Relaxed point defects in Zr4O5N2 (I4cm)

Each is one defect in a periodic cell, named by the atoms that it adds and removes. Nearby atoms may have rearranged, and its site needn't be the most stable one. Unless it was free, the lattice is the bulk crystal's, which may come from another functional.

One N vacancy (N15O40Zr32, charge +3), loosely relaxed in r2SCAN:
87
Lattice="0 0 10.0893 10.2102 0 0 0 10.2102 0" pbc="T T T"
Zr -0.001 0.052 0.047
Zr 5.157 5.103 0.046
Zr 7.873 2.767 0.236
Zr 2.762 2.326 0.252
Zr 10.203 5.097 0.33
Zr 2.362 7.467 0.252
Zr 7.431 7.866 0.253
Zr 5.103 10.208 0.349
N 6.496 1.39 1.129
N 1.393 3.72 1.121
N 8.826 6.498 1.122
N 3.71 8.815 1.147
O 1.392 1.072 1.285
O 9.139 1.409 1.29
O 4.047 3.706 1.281
O 6.515 4.033 1.289
O 3.729 6.165 1.299
O 6.177 6.496 1.285
O 1.061 8.833 1.3
O 8.812 9.152 1.28
O 3.852 1.24 1.819
O 8.983 3.877 1.795
O 1.252 6.356 1.751
O 6.345 8.956 1.819
Zr 7.706 0.291 2.526
Zr 0.301 2.5 2.533
Zr 5.397 2.6 2.526
Zr 2.605 4.804 2.506
Zr 7.605 5.404 2.533
Zr 4.819 7.581 2.519
Zr 9.911 7.71 2.507
Zr 2.477 9.924 2.52
N 6.229 1.123 3.936
O 1.499 1.165 3.861
O 9.015 1.505 3.854
O 3.902 3.616 3.862
O 6.611 3.909 3.853
N 1.12 3.961 3.932
N 9.066 6.225 3.93
O 3.516 6.352 3.859
O 6.268 6.602 3.86
O 1.248 8.622 3.859
O 8.721 9.006 3.863
N 3.997 9.1 3.955
Zr 10.176 0.014 5.052
Zr 5.119 5.07 5.053
Zr 2.858 7.962 5.145
Zr 7.422 2.317 5.251
Zr 2.362 2.781 5.273
Zr 10.061 4.958 5.323
Zr 7.888 7.466 5.274
Zr 5.124 0.018 5.397
N 8.795 3.69 6.142
N 3.714 1.384 6.178
N 6.489 8.818 6.178
O 8.818 1.079 6.325
O 6.184 3.712 6.325
O 1.083 1.371 6.353
O 3.741 3.995 6.368
O 6.477 6.187 6.352
O 3.79 6.47 6.368
O 9.101 8.847 6.369
O 1.366 8.893 6.368
O 1.237 4.065 6.748
O 9.17 6.344 6.749
O 3.877 8.982 6.839
O 6.35 1.245 6.853
Zr 2.52 0.275 7.582
Zr 9.909 2.47 7.611
Zr 4.826 2.567 7.57
Zr 7.574 4.803 7.611
Zr 5.381 7.623 7.581
Zr 7.671 9.932 7.57
Zr 2.735 5.285 7.754
Zr 0.183 7.838 7.753
O 8.699 1.208 8.886
O 1.194 1.589 8.896
O 6.314 3.592 8.885
O 3.598 3.897 8.922
N 1.165 6.269 8.865
O 6.693 6.299 8.896
O 3.971 6.602 8.94
O 9.003 8.702 8.922
O 1.497 9.077 8.941
N 3.96 1.11 8.983
N 9.089 3.984 8.962
N 6.217 9.064 8.983

One N vacancy (N15O40Zr32, charge -3), loosely relaxed in r2SCAN:
87
Lattice="0 0 10.0893 10.2102 0 0 0 10.2102 0" pbc="T T T"
Zr 7.883 2.777 0.24
Zr 2.331 7.435 0.216
Zr 2.777 2.334 0.252
Zr 7.439 7.882 0.252
Zr 0.007 5.111 0.372
Zr 5.098 10.203 0.377
N 6.505 1.399 1.125
N 1.394 3.702 1.115
N 8.808 6.499 1.115
N 3.707 8.812 1.132
O 1.408 1.036 1.28
O 9.161 1.398 1.271
O 4.058 3.704 1.297
O 6.504 4.056 1.27
O 3.691 6.146 1.262
O 6.143 6.513 1.28
O 1.042 8.795 1.261
O 8.809 9.163 1.298
O 3.857 1.247 1.844
O 8.947 3.841 1.822
O 1.249 6.353 1.832
O 6.353 8.961 1.843
Zr 7.71 0.316 2.539
Zr 0.325 2.483 2.529
Zr 5.422 2.604 2.539
Zr 2.603 4.785 2.536
Zr 7.589 5.429 2.529
Zr 9.891 7.708 2.536
Zr 4.767 7.588 2.551
Zr 2.483 9.872 2.551
O 9.023 1.52 3.845
O 6.626 3.917 3.845
O 3.572 6.271 3.823
O 1.163 8.682 3.82
O 1.523 1.172 3.854
O 3.917 3.574 3.86
N 1.1 3.972 3.922
N 9.077 6.205 3.922
O 6.275 6.626 3.854
O 8.679 9.021 3.861
N 6.22 1.114 3.952
N 3.965 9.07 3.974
Zr 10.197 0.004 5.049
Zr 5.111 5.09 5.049
Zr 7.431 2.326 5.301
Zr 2.339 2.793 5.301
Zr 7.9 7.444 5.302
Zr 2.714 7.816 5.334
Zr 10.189 5.083 5.356
Zr 5.076 10.181 5.413
N 8.823 3.717 6.145
N 3.707 1.399 6.163
N 6.505 8.811 6.164
O 8.809 1.061 6.321
O 1.053 1.409 6.33
O 6.166 3.704 6.322
O 3.725 4.053 6.338
O 6.516 6.158 6.328
O 4.042 6.494 6.278
O 9.159 8.83 6.34
O 1.391 9.146 6.276
O 1.254 3.913 6.843
O 9.02 6.359 6.842
O 6.351 1.246 6.879
O 3.877 8.981 6.932
Zr 2.506 0.312 7.583
Zr 9.895 2.519 7.577
Zr 4.782 2.616 7.586
Zr 7.625 4.789 7.578
Zr 2.589 5.495 7.571
Zr 5.419 7.61 7.583
Zr 0.391 7.693 7.57
Zr 7.722 9.888 7.587
O 8.68 1.196 8.887
O 1.176 1.541 8.897
O 6.301 3.575 8.887
O 3.609 3.928 8.919
O 6.647 6.28 8.897
O 3.961 6.646 8.906
O 9.034 8.713 8.919
O 1.541 9.066 8.905
N 3.987 1.113 8.986
N 9.096 3.99 8.98
N 1.092 6.197 8.998
N 6.219 9.092 8.985
Zr 5.097 5.101 10.072
Zr 10.207 10.201 10.072

One N vacancy (N15O40Zr32, charge +1), loosely relaxed in r2SCAN:
87
Lattice="0 0 10.0893 10.2102 0 0 0 10.2102 0" pbc="T T T"
Zr -0.001 0.024 0.017
Zr 5.131 5.104 0.018
Zr 2.76 2.336 0.239
Zr 7.873 2.767 0.235
Zr 2.345 7.447 0.244
Zr 7.441 7.865 0.238
Zr 10.208 5.102 0.337
Zr 5.104 10.209 0.35
N 6.496 1.391 1.137
N 1.391 3.717 1.136
N 8.823 6.496 1.136
N 3.71 8.815 1.146
O 1.391 1.064 1.284
O 9.147 1.405 1.283
O 4.047 3.706 1.273
O 6.511 4.042 1.283
O 3.715 6.163 1.284
O 6.17 6.496 1.285
O 1.06 8.819 1.282
O 8.812 9.152 1.272
O 3.854 1.242 1.819
O 8.972 3.867 1.816
O 1.251 6.355 1.803
O 6.348 8.958 1.819
Zr 7.713 0.294 2.53
Zr 0.301 2.503 2.537
Zr 5.401 2.607 2.53
Zr 2.608 4.805 2.529
Zr 7.609 5.405 2.538
Zr 4.808 7.588 2.531
Zr 9.912 7.714 2.528
Zr 2.483 9.913 2.53
O 9.023 1.51 3.849
O 6.617 3.917 3.85
O 3.577 6.307 3.847
O 1.201 8.683 3.846
N 6.235 1.129 3.949
O 1.521 1.195 3.853
O 3.905 3.586 3.85
O 6.299 6.625 3.854
O 8.692 9.008 3.85
N 1.127 3.982 3.956
N 9.088 6.233 3.956
N 3.96 9.065 3.97
Zr 10.196 0.001 5.045
Zr 5.107 5.089 5.044
Zr 2.779 7.882 5.235
Zr 7.445 2.339 5.276
Zr 2.345 2.765 5.284
Zr 7.87 7.451 5.284
Zr 5.11 0.005 5.391
Zr 10.198 5.092 5.38
N 3.715 1.387 6.183
N 8.829 3.723 6.169
N 6.491 8.82 6.184
O 8.815 1.073 6.322
O 1.073 1.361 6.336
O 6.178 3.709 6.322
O 3.723 4.031 6.332
O 6.467 6.177 6.337
O 3.921 6.493 6.344
O 9.136 8.828 6.333
O 1.389 9.024 6.343
O 1.245 3.905 6.845
O 9.01 6.349 6.842
O 6.351 1.246 6.862
O 3.864 8.968 6.85
Zr 2.505 0.285 7.58
Zr 9.92 2.497 7.58
Zr 4.811 2.597 7.574
Zr 7.602 4.813 7.58
Zr 2.653 5.369 7.634
Zr 5.39 7.609 7.58
Zr 0.264 7.757 7.634
Zr 7.703 9.917 7.574
O 8.692 1.193 8.889
O 1.198 1.542 8.896
O 6.298 3.586 8.889
O 3.568 3.912 8.891
N 1.142 6.247 8.94
O 6.647 6.302 8.896
O 3.929 6.62 8.91
O 9.017 8.671 8.891
O 1.515 9.034 8.908
N 3.971 1.12 8.989
N 9.084 3.978 8.985
N 6.226 9.075 8.989

One N vacancy (N15O40Zr32, charge -1), loosely relaxed in r2SCAN:
87
Lattice="0 0 10.0893 10.2102 0 0 0 10.2102 0" pbc="T T T"
Zr 2.772 2.338 0.242
Zr 7.873 2.767 0.232
Zr 2.342 7.446 0.219
Zr 7.444 7.876 0.242
Zr 0.002 5.107 0.353
Zr 5.101 10.206 0.362
N 6.499 1.394 1.137
N 1.39 3.705 1.133
N 8.811 6.495 1.133
N 3.712 8.816 1.149
O 1.401 1.05 1.279
O 9.148 1.396 1.268
O 4.045 3.706 1.297
O 6.501 4.043 1.269
O 3.697 6.158 1.265
O 6.156 6.506 1.28
O 1.054 8.801 1.263
O 8.812 9.15 1.297
O 3.859 1.242 1.831
O 8.954 3.849 1.829
O 1.245 6.349 1.826
O 6.348 8.964 1.831
Zr 7.708 0.301 2.54
Zr 0.305 2.48 2.523
Zr 5.406 2.602 2.541
Zr 2.606 4.801 2.537
Zr 7.586 5.41 2.524
Zr 4.787 7.592 2.549
Zr 9.907 7.711 2.536
Zr 2.487 9.891 2.548
O 9.011 1.521 3.839
O 6.627 3.905 3.839
O 3.591 6.272 3.824
O 1.167 8.697 3.823
O 1.518 1.189 3.851
O 3.906 3.57 3.859
N 1.12 3.962 3.937
N 9.068 6.226 3.937
O 6.293 6.622 3.851
O 8.676 9.01 3.859
N 6.222 1.116 3.95
N 3.969 9.073 3.97
Zr 10.202 0.007 5.047
Zr 5.114 5.096 5.047
Zr 7.418 2.312 5.299
Zr 2.347 2.79 5.301
Zr 10.169 5.064 5.329
Zr 7.896 7.453 5.301
Zr 2.714 7.818 5.317
Zr 5.071 10.176 5.41
N 3.705 1.398 6.176
N 8.81 3.704 6.151
N 6.502 8.81 6.176
O 8.812 1.059 6.32
O 1.06 1.415 6.329
O 6.165 3.706 6.32
O 3.714 4.042 6.34
O 6.521 6.165 6.33
O 4.035 6.485 6.283
O 9.147 8.819 6.341
O 1.38 9.139 6.282
O 1.225 3.95 6.835
O 9.055 6.33 6.834
O 6.348 1.242 6.883
O 3.874 8.979 6.94
Zr 2.507 0.301 7.581
Zr 9.906 2.514 7.574
Zr 4.798 2.615 7.585
Zr 7.62 4.8 7.574
Zr 2.609 5.477 7.579
Zr 5.407 7.612 7.582
Zr 0.372 7.713 7.579
Zr 7.721 9.903 7.585
O 8.679 1.207 8.881
O 1.191 1.547 8.893
O 6.312 3.575 8.881
O 3.608 3.919 8.916
O 6.652 6.295 8.893
O 3.95 6.647 8.901
O 9.024 8.712 8.917
O 1.543 9.054 8.901
N 3.979 1.126 9
N 9.09 3.984 8.99
N 1.108 6.213 9.005
N 6.231 9.083 9
Zr 5.104 5.1 10.084
Zr 10.205 10.208 10.084

One N vacancy (N15O40Zr32, charge +2, atomic moments summing to 0.4 μB), loosely relaxed in r2SCAN:
87
Lattice="0 0 10.0893 10.2102 0 0 0 10.2102 0" pbc="T T T"
Zr 0.001 0.039 0.027
Zr 5.144 5.105 0.027
Zr 2.759 2.331 0.245
Zr 7.872 2.767 0.233
Zr 7.437 7.863 0.245
Zr 5.105 -0.001 0.348
Zr 10.205 5.099 0.333
Zr 2.353 7.457 0.25
N 6.497 1.391 1.133
N 1.39 3.719 1.131
N 8.825 6.495 1.131
N 3.711 8.815 1.15
O 1.39 1.067 1.283
O 9.144 1.409 1.286
O 4.049 3.705 1.268
O 6.514 4.039 1.285
O 3.722 6.165 1.293
O 6.173 6.495 1.283
O 1.061 8.827 1.294
O 8.811 9.154 1.268
O 3.852 1.24 1.818
O 8.979 3.873 1.806
O 1.25 6.355 1.778
O 6.345 8.956 1.818
Zr 7.711 0.291 2.528
Zr 0.301 2.502 2.537
Zr 5.397 2.605 2.528
Zr 2.611 4.803 2.515
Zr 7.608 5.404 2.537
Zr 4.814 7.583 2.526
Zr 9.909 7.716 2.514
Zr 2.478 9.919 2.526
O 9.023 1.505 3.85
O 6.611 3.917 3.85
N 6.234 1.128 3.938
O 1.516 1.185 3.855
O 3.9 3.596 3.85
O 3.556 6.322 3.858
O 6.291 6.62 3.855
O 1.217 8.661 3.858
O 8.702 9.004 3.85
N 1.124 3.977 3.951
N 9.083 6.228 3.95
N 3.968 9.073 3.974
Zr 10.187 0.005 5.047
Zr 5.111 5.081 5.046
Zr 2.807 7.912 5.198
Zr 7.434 2.328 5.263
Zr 2.354 2.763 5.277
Zr 7.868 7.458 5.277
Zr 5.124 0.018 5.393
Zr 10.143 5.037 5.365
N 3.716 1.384 6.185
N 8.818 3.712 6.152
N 6.49 8.821 6.185
O 8.814 1.079 6.324
O 1.078 1.357 6.341
O 6.185 3.709 6.324
O 3.732 4.015 6.34
O 6.462 6.183 6.341
O 9.121 8.836 6.34
O 3.871 6.485 6.361
O 1.38 8.976 6.361
O 1.244 3.945 6.818
O 9.05 6.349 6.817
O 3.873 8.977 6.84
O 6.351 1.246 6.861
Zr 2.51 0.279 7.583
Zr 9.919 2.486 7.588
Zr 4.822 2.585 7.571
Zr 7.591 4.813 7.588
Zr 5.385 7.613 7.583
Zr 7.691 9.927 7.572
Zr 2.696 5.323 7.691
Zr 0.219 7.8 7.691
O 8.698 1.197 8.891
O 1.199 1.562 8.895
O 6.302 3.592 8.89
O 3.574 3.912 8.896
N 1.151 6.255 8.898
O 6.667 6.303 8.896
O 3.944 6.614 8.927
O 9.018 8.678 8.895
O 1.509 9.049 8.927
N 3.968 1.121 8.988
N 9.085 3.98 8.972
N 6.227 9.073 8.988

One interstitial N atom (N17O40Zr32, charge -3), loosely relaxed in r2SCAN:
89
Lattice="0 0 10.0893 10.2102 0 0 0 10.2102 0" pbc="T T T"
Zr 5.105 5.103 0.038
Zr 2.798 2.335 0.243
Zr 7.877 2.802 0.242
Zr 2.336 7.408 0.245
Zr 7.412 7.87 0.244
Zr 5.105 -0.001 0.42
Zr 0 5.102 0.419
O 1.5 0.981 1.143
O 9.227 1.498 1.146
O 0.985 8.708 1.143
O 8.711 9.224 1.144
N 6.563 1.385 1.165
N 1.384 3.648 1.165
N 8.827 6.558 1.167
N 3.651 8.823 1.164
O 4.051 3.708 1.294
O 6.5 4.049 1.295
O 3.711 6.156 1.295
O 6.16 6.497 1.297
O 3.917 1.246 1.777
O 8.965 3.912 1.781
O 1.247 6.292 1.777
O 6.296 8.961 1.779
Zr 5.428 2.56 2.53
Zr 2.56 4.778 2.528
Zr 7.651 5.427 2.53
Zr 4.781 7.647 2.53
Zr 7.917 0.328 2.595
Zr 0.336 2.291 2.595
Zr 9.88 7.914 2.595
Zr 2.295 9.877 2.595
N 0.004 10.205 3.059
O 1.969 1.398 3.783
O 8.818 1.96 3.789
O 1.403 8.235 3.777
O 8.247 8.811 3.786
O 3.942 3.607 3.864
O 6.605 3.936 3.865
O 3.611 6.266 3.864
O 6.272 6.6 3.865
N 6.228 1.128 3.976
N 1.129 3.986 3.983
N 9.081 6.223 3.981
N 3.987 9.081 3.976
Zr 5.106 5.104 5.021
Zr 10.207 0.001 5.097
Zr 7.4 2.399 5.265
Zr 2.405 2.807 5.261
Zr 7.807 7.399 5.264
Zr 2.812 7.808 5.259
Zr -0.001 5.107 5.39
Zr 5.107 10.209 5.387
O 8.784 1.058 6.248
O 1.059 1.425 6.245
N 3.734 1.394 6.211
N 8.814 3.732 6.212
N 1.398 6.477 6.211
N 6.476 8.812 6.211
O 9.15 8.784 6.247
O 1.425 9.151 6.241
O 6.162 3.726 6.354
O 3.728 4.047 6.351
O 6.483 6.159 6.354
O 4.049 6.481 6.352
O 6.347 1.248 6.908
O 1.25 3.861 6.907
O 8.959 6.347 6.91
O 3.863 8.958 6.905
Zr 2.506 0.304 7.563
Zr 9.906 2.504 7.567
Zr 4.813 2.595 7.598
Zr 7.612 4.813 7.601
Zr 2.598 5.393 7.599
Zr 5.398 7.612 7.599
Zr 0.304 7.704 7.563
Zr 7.704 9.902 7.564
O 8.679 1.191 8.827
O 1.198 1.531 8.825
O 9.015 8.676 8.827
O 1.534 9.012 8.824
O 6.298 3.583 8.913
O 3.588 3.91 8.912
O 6.622 6.295 8.914
O 3.912 6.622 8.912
N 3.987 1.115 8.993
N 9.094 3.984 8.988
N 1.12 6.223 8.989
N 6.225 9.089 8.994
Zr 0.001 10.208 10.074

One interstitial N atom (N17O40Zr32, charge +2, atomic moments summing to 0.7 μB), loosely relaxed in r2SCAN:
89
Lattice="0 0 10.0893 10.2102 0 0 0 10.2102 0" pbc="T T T"
Zr 10.161 0.021 0.025
Zr 5.105 5.078 0.022
Zr 7.819 2.734 0.222
Zr 2.743 2.32 0.253
Zr 2.438 7.554 0.288
Zr 7.409 7.865 0.251
Zr 5.108 0.021 0.352
Zr 10.049 4.961 0.639
N 6.471 1.385 1.146
N 1.375 3.665 1.216
N 8.754 6.497 1.218
N 3.695 8.816 1.153
O 1.384 1.056 1.298
O 9.137 1.382 1.296
O 4.014 3.696 1.256
O 6.469 4.051 1.298
O 3.713 6.165 1.268
O 6.143 6.509 1.294
O 1.045 8.836 1.261
O 8.784 9.136 1.257
O 1.227 6.352 1.746
O 3.844 1.238 1.823
O 6.324 8.968 1.823
O 8.904 3.816 1.917
Zr 7.688 0.29 2.544
Zr 5.377 2.603 2.544
Zr 2.609 4.804 2.537
Zr 9.892 7.733 2.535
Zr 0.304 2.46 2.583
Zr 7.547 5.425 2.581
Zr 4.796 7.59 2.563
Zr 2.466 9.919 2.562
O 3.907 3.584 3.82
O 3.551 6.314 3.831
O 1.19 8.676 3.827
O 8.67 9.031 3.818
O 1.526 1.195 3.865
O 9.012 1.535 3.868
O 6.62 3.926 3.87
O 6.28 6.648 3.862
N 3.976 9.099 3.938
N 6.239 1.152 3.961
N 1.123 3.99 3.98
N 9.078 6.247 3.976
Zr 10.175 0.085 5.026
Zr 5.166 5.088 5.026
Zr 7.449 2.364 5.303
Zr 2.327 2.76 5.275
Zr 7.841 7.453 5.265
Zr 2.767 7.891 5.255
Zr 5.097 0.012 5.384
Zr 0.009 5.136 5.42
N 3.705 1.389 6.202
N 8.838 3.752 6.223
N 6.476 8.833 6.198
O 1.39 9.232 6.247
O 8.814 1.108 6.35
O 1.047 1.441 6.33
O 3.772 4.013 6.26
O 6.522 6.17 6.327
N 1.416 6.539 6.283
O 4.104 6.515 6.252
O 9.096 8.901 6.254
O 6.191 3.727 6.351
O 8.962 6.422 6.85
O 3.838 8.959 6.842
O 6.344 1.26 6.868
O 1.294 3.886 6.877
Zr 2.806 5.359 7.412
Zr 0.226 7.928 7.399
Zr 2.51 0.303 7.569
Zr 9.919 2.523 7.607
Zr 4.827 2.589 7.594
Zr 7.606 4.833 7.606
Zr 5.399 7.632 7.569
Zr 7.675 9.955 7.592
O 3.777 6.673 8.841
O 1.559 8.847 8.83
O 9.021 8.771 8.849
O 8.641 1.246 8.903
O 1.174 1.459 8.902
O 6.325 3.56 8.903
O 3.637 3.931 8.852
O 6.57 6.302 8.902
N 3.967 1.128 9.006
N 1.271 5.606 9.04
N 0.335 6.341 8.982
N 6.218 9.092 9.006
N 9.083 3.998 9.069

One interstitial N atom (N17O40Zr32, charge -2, atomic moments summing to 0.8 μB), loosely relaxed in r2SCAN:
89
Lattice="0 0 10.0893 10.2102 0 0 0 10.2102 0" pbc="T T T"
Zr 5.106 5.103 0.027
Zr 2.811 2.352 0.231
Zr 7.89 2.78 0.244
Zr 2.323 7.429 0.247
Zr 7.399 7.853 0.231
Zr 5.106 -0.001 0.398
Zr 0.002 5.104 0.404
O 1.495 1.017 1.148
O 8.716 9.188 1.147
N 6.554 1.378 1.161
O 9.215 1.458 1.201
N 1.398 3.675 1.159
N 8.814 6.53 1.159
O 0.996 8.749 1.201
N 3.659 8.83 1.16
O 4.055 3.714 1.295
O 6.507 4.038 1.283
O 3.705 6.168 1.283
O 6.156 6.491 1.297
O 3.92 1.246 1.77
O 8.977 3.883 1.801
O 1.235 6.323 1.801
O 6.291 8.96 1.77
Zr 5.433 2.574 2.53
Zr 2.575 4.81 2.535
Zr 7.637 5.397 2.536
Zr 4.776 7.633 2.531
Zr 7.838 0.287 2.565
Zr 0.372 2.348 2.567
Zr 9.838 7.857 2.567
Zr 2.374 9.917 2.567
N 0 10.209 3.08
O 1.998 1.443 3.74
O 8.214 8.762 3.739
O 8.926 1.769 3.842
O 1.286 8.434 3.838
O 3.959 3.635 3.861
O 6.645 3.899 3.858
O 3.569 6.305 3.859
O 6.253 6.571 3.862
N 6.238 1.119 3.964
N 1.135 3.999 3.97
N 9.078 6.206 3.971
N 3.977 9.09 3.964
Zr 5.105 5.104 5.028
Zr 0 10.209 5.14
Zr 7.417 2.368 5.277
Zr 2.411 2.812 5.257
Zr 7.801 7.393 5.257
Zr 2.797 7.841 5.273
Zr 0.002 5.105 5.393
Zr 5.107 10.208 5.387
O 1.073 1.427 6.232
N 3.737 1.396 6.209
N 8.817 3.72 6.2
N 1.398 6.489 6.201
N 6.474 8.81 6.209
O 9.138 8.78 6.231
O 8.802 1.057 6.307
O 6.169 3.715 6.334
O 4.043 6.492 6.333
O 1.41 9.149 6.306
O 3.731 4.052 6.353
O 6.48 6.153 6.355
O 6.354 1.247 6.888
O 1.251 3.865 6.904
O 8.96 6.34 6.905
O 3.857 8.96 6.888
Zr 2.51 0.31 7.569
Zr 9.916 2.509 7.574
Zr 4.82 2.605 7.592
Zr 7.612 4.805 7.594
Zr 2.6 5.398 7.592
Zr 5.392 7.601 7.591
Zr 0.293 7.7 7.571
Zr 7.701 9.895 7.569
O 1.198 1.528 8.822
O 9.014 8.678 8.822
O 8.682 1.189 8.862
O 6.306 3.577 8.905
O 3.592 3.914 8.909
O 6.619 6.291 8.91
O 3.904 6.629 8.904
O 1.53 9.015 8.862
N 3.99 1.123 8.988
N 9.097 3.979 8.994
N 1.119 6.23 8.993
N 6.221 9.082 8.988
Zr 0 10.208 10.069

One interstitial Zr atom (N16O40Zr33, charge +4), loosely relaxed in r2SCAN:
89
Lattice="0 0 10.0893 10.2102 0 0 0 10.2102 0" pbc="T T T"
Zr 5.097 5.09 0.031
Zr 10.203 10.197 0.029
Zr 2.761 2.32 0.235
Zr 7.432 7.861 0.234
Zr 7.849 2.737 0.261
Zr 2.349 7.447 0.265
Zr 5.099 10.196 0.352
Zr 10.204 5.092 0.688
N 6.493 1.382 1.141
N 3.704 8.802 1.139
N 1.417 3.666 1.186
N 8.777 6.516 1.186
O 1.41 1.033 1.26
O 9.151 1.381 1.261
O 4.047 3.673 1.26
O 6.493 4.039 1.261
O 3.702 6.143 1.261
O 6.146 6.509 1.261
O 1.044 8.801 1.262
O 8.785 9.146 1.259
O 3.86 1.222 1.804
O 6.335 8.958 1.805
O 8.954 3.842 1.888
O 1.242 6.341 1.889
Zr 7.695 0.282 2.528
Zr 0.327 2.406 2.521
Zr 5.393 2.582 2.527
Zr 2.676 4.758 2.52
Zr 7.518 5.425 2.521
Zr 4.799 7.602 2.529
Zr 9.869 7.776 2.521
Zr 2.503 9.898 2.529
O 1.535 1.163 3.84
O 9.028 1.519 3.834
O 3.92 3.55 3.84
O 6.628 3.918 3.833
O 3.568 6.264 3.833
O 6.276 6.634 3.84
O 1.165 8.665 3.834
O 8.663 9.019 3.841
N 1.174 3.909 3.909
N 9.023 6.27 3.91
N 6.247 1.136 3.955
N 3.951 9.049 3.954
Zr 5.097 5.091 4.97
Zr 10.207 5.092 5.009
Zr 10.204 10.195 4.969
Zr 7.455 2.341 5.234
Zr 2.743 7.842 5.232
Zr 2.369 2.715 5.288
Zr 7.826 7.466 5.288
Zr 5.098 10.194 5.366
N 3.713 1.371 6.17
N 8.917 3.802 6.245
N 1.285 6.382 6.245
N 6.485 8.809 6.172
O 8.783 1.032 6.273
O 1.051 1.358 6.293
O 6.146 3.67 6.273
O 3.728 4.032 6.292
O 6.47 6.148 6.293
O 4.051 6.512 6.273
O 9.144 8.823 6.293
O 1.413 9.15 6.274
O 6.345 1.233 6.844
O 3.85 8.949 6.845
O 1.345 3.742 7.071
O 8.858 6.436 7.065
Zr 2.865 5.409 7.55
Zr 2.538 0.271 7.576
Zr 9.883 2.219 7.551
Zr 4.814 2.544 7.576
Zr 7.332 4.769 7.552
Zr 5.381 7.635 7.576
Zr 0.312 7.963 7.552
Zr 7.658 9.913 7.577
Zr 10.206 5.087 7.785
O 8.616 1.214 8.874
O 1.14 1.437 8.875
O 6.325 3.503 8.875
O 3.651 3.944 8.875
O 6.547 6.238 8.875
O 3.867 6.679 8.874
O 9.054 8.745 8.875
O 1.58 8.968 8.875
N 3.967 1.117 8.982
N 6.229 9.064 8.981
N 9.123 4.016 9.08
N 1.071 6.173 9.077

One interstitial Zr atom (N16O40Zr33, charge +3, atomic moments summing to 0.8 μB), loosely relaxed in r2SCAN:
89
Lattice="0 0 10.0893 10.2102 0 0 0 10.2102 0" pbc="T T T"
Zr 5.098 5.09 0.03
Zr 10.202 10.196 0.03
Zr 2.761 2.322 0.237
Zr 7.435 7.858 0.237
Zr 7.86 2.748 0.253
Zr 2.339 7.436 0.255
Zr 5.099 10.197 0.356
Zr 10.204 5.091 0.586
N 6.491 1.38 1.142
N 3.706 8.804 1.142
N 1.41 3.673 1.16
N 8.786 6.508 1.161
O 1.41 1.035 1.265
O 9.151 1.385 1.263
O 4.047 3.673 1.265
O 6.497 4.039 1.263
O 3.698 6.142 1.263
O 6.147 6.508 1.266
O 1.045 8.796 1.263
O 8.785 9.146 1.265
O 3.858 1.225 1.808
O 6.337 8.956 1.808
O 8.964 3.851 1.901
O 1.23 6.328 1.903
Zr 7.694 0.288 2.528
Zr 0.323 2.422 2.519
Zr 5.4 2.582 2.529
Zr 2.661 4.761 2.52
Zr 7.535 5.42 2.519
Zr 4.793 7.6 2.53
Zr 9.873 7.759 2.52
Zr 2.503 9.892 2.529
O 1.531 1.158 3.842
O 9.028 1.52 3.835
O 3.926 3.553 3.842
O 6.631 3.917 3.836
O 3.564 6.265 3.835
O 6.27 6.63 3.843
O 1.167 8.662 3.835
O 8.666 9.025 3.842
N 1.183 3.901 3.9
N 9.012 6.282 3.901
N 6.247 1.135 3.962
N 3.952 9.05 3.962
Zr 5.098 5.091 4.973
Zr 10.204 5.092 5.008
Zr 10.203 10.196 4.973
Zr 7.457 2.345 5.242
Zr 2.741 7.839 5.238
Zr 2.36 2.724 5.293
Zr 7.835 7.458 5.293
Zr 5.098 10.197 5.372
N 3.709 1.375 6.17
N 8.904 3.791 6.246
N 1.294 6.392 6.248
N 6.486 8.807 6.17
O 8.777 1.031 6.278
O 1.042 1.358 6.299
O 6.143 3.664 6.278
O 3.726 4.042 6.298
O 6.471 6.139 6.299
O 4.053 6.518 6.277
O 9.153 8.824 6.299
O 1.419 9.151 6.277
O 6.343 1.231 6.857
O 3.853 8.951 6.855
O 1.359 3.725 7.055
O 8.839 6.456 7.054
Zr 2.531 0.28 7.577
Zr 9.865 2.236 7.565
Zr 4.805 2.554 7.578
Zr 7.349 4.753 7.565
Zr 2.849 5.426 7.564
Zr 5.391 7.628 7.578
Zr 0.329 7.948 7.564
Zr 7.665 9.903 7.578
Zr 10.204 5.09 7.701
O 8.621 1.181 8.888
O 1.137 1.448 8.881
O 6.294 3.508 8.887
O 3.637 3.947 8.881
O 6.56 6.235 8.881
O 3.901 6.675 8.887
O 9.059 8.734 8.881
O 1.576 8.999 8.887
N 3.964 1.12 8.983
N 6.232 9.062 8.983
N 9.088 3.976 9.059
N 1.108 6.207 9.06
